Relaxed point defects in HgCd2Se2S (Cmc21)

Each is one defect in a periodic cell, named by the atoms that it adds and removes. Nearby atoms may have rearranged, and its site needn't be the most stable one. Unless it was free, the lattice is the bulk crystal's, which may come from another functional.

One interstitial Ag atom (AgCd16Hg8S8Se16), relaxed in r2SCAN+rVV10 with the lattice free:
49
Lattice="0.0097 -7.3914 -7.011 0.0142 0.0243 -14.0479 12.8472 -14.7872 -14.035" pbc="T T T"
Cd 10.836 -19.778 -31.751
Se 10.765 -19.729 -29.038
Se 8.545 -16.027 -29.031
S 12.853 -15.983 -29.035
Cd 10.806 -17.188 -28.173
Se 8.587 -13.548 -25.599
S 12.858 -20.968 -25.489
Se 10.744 -17.239 -25.538
Cd 10.798 -19.735 -24.686
Cd 8.546 -16.029 -24.705
Hg 6.355 -12.282 -24.639
Ag 8.554 -11.159 -23.253
Se 8.57 -16.015 -22.053
Se 4.294 -8.597 -22.062
Se 10.745 -19.702 -22.039
S 12.849 -16.004 -22.014
S 6.408 -12.314 -21.925
Cd 10.766 -17.195 -21.18
Hg 12.85 -21.01 -21.064
Cd 8.516 -13.553 -21.129
Hg 6.323 -9.901 -20.97
Se 4.265 -6.173 -18.566
Se 10.711 -17.259 -18.527
Se 8.562 -13.511 -18.493
S 0.048 -6.182 -18.512
S 6.433 -9.852 -18.44
Cd 8.499 -16.002 -17.698
Cd 4.336 -8.663 -17.66
Cd 2.095 -4.932 -17.693
Hg 12.833 -15.976 -17.55
Hg 6.387 -12.259 -17.542
S 6.435 -12.29 -14.985
Se 4.25 -8.612 -15.025
Se 2.146 -4.886 -15.044
Cd 8.524 -13.482 -14.195
Cd 2.084 -2.385 -14.172
Hg 6.402 -9.874 -14.069
Cd 4.299 -6.13 -14.139
Hg 0.132 -6.257 -13.996
S 6.415 -9.849 -11.516
Se 4.264 -6.159 -11.494
Se 2.14 -2.469 -11.528
Cd 4.348 -8.672 -10.67
Cd 2.074 -4.958 -10.633
Hg 0.032 -1.174 -10.534
Se 2.136 -4.935 -7.99
Cd 4.359 -6.113 -7.173
Cd 2.063 -2.438 -7.141
Se 2.121 -2.461 -4.493
